Relaxed structures from a DFT study of a free-standing (110) film of 5 cation layers cut from α-PbO2-type (Pbcn) GeO2; indexed on a 4.3 × 5.3 × 4.8 Å cell, bare

They can include metastable forms, forms that only their symmetry keeps from distorting, and reference structures, such as a clean host or a free molecule. Many lattices were held, and may come from another functional. Learned potentials proposed many of the starting structures, and made any amorphous part.

A film (20 Ge and 40 O atoms), relaxed in r2SCAN+rVV10:
60
Lattice="4.773 0 0 0 6.8467 0 0 0 29.7" pbc="T T F"
O 2.112 3.16 7.01
O 0.276 6.583 7.01
O 4.415 2.231 7.67
O 2.746 5.654 7.67
Ge 3.686 0.517 7.813
Ge 3.475 3.941 7.813
O 2.046 0.976 8.481
O 0.342 4.399 8.481
Ge 1.218 2.661 8.562
Ge 1.17 6.084 8.562
O 4.419 0.039 9.409
O 2.742 3.462 9.409
O 0.392 2.423 10.302
O 1.996 5.846 10.302
Ge 3.601 3.203 11.019
Ge 3.56 6.626 11.019
O 2.769 1.46 11.105
O 4.392 4.884 11.105
O 0.378 0.233 11.925
O 2.011 3.657 11.925
Ge 1.198 1.905 12.007
Ge 1.19 5.329 12.007
O 4.405 2.711 12.664
O 2.757 6.134 12.664
O 2.013 1.674 13.688
O 0.376 5.097 13.688
Ge 3.576 2.483 14.334
Ge 3.585 5.906 14.334
O 4.393 0.736 14.456
O 2.769 4.16 14.456
O 0.382 2.928 15.245
O 2.006 6.352 15.245
Ge 1.199 1.182 15.367
Ge 1.19 4.605 15.367
O 2.763 1.992 16.013
O 4.399 5.415 16.013
O 0.37 0.955 17.037
O 2.018 4.378 17.037
Ge 3.577 1.76 17.693
Ge 3.585 5.184 17.693
O 2.764 0.009 17.775
O 4.397 3.432 17.775
O 2.006 2.205 18.596
O 0.382 5.628 18.596
Ge 1.174 0.462 18.681
Ge 1.214 3.886 18.681
O 4.383 1.242 19.398
O 2.779 4.666 19.398
O 2.033 0.203 20.291
O 0.355 3.627 20.291
Ge 3.557 1.004 21.138
Ge 3.604 4.428 21.138
O 2.729 2.689 21.219
O 4.433 6.113 21.219
Ge 1.089 3.148 21.887
Ge 1.299 6.571 21.887
O 0.36 1.435 22.03
O 2.029 4.858 22.03
O 2.662 0.505 22.69
O 4.499 3.929 22.69
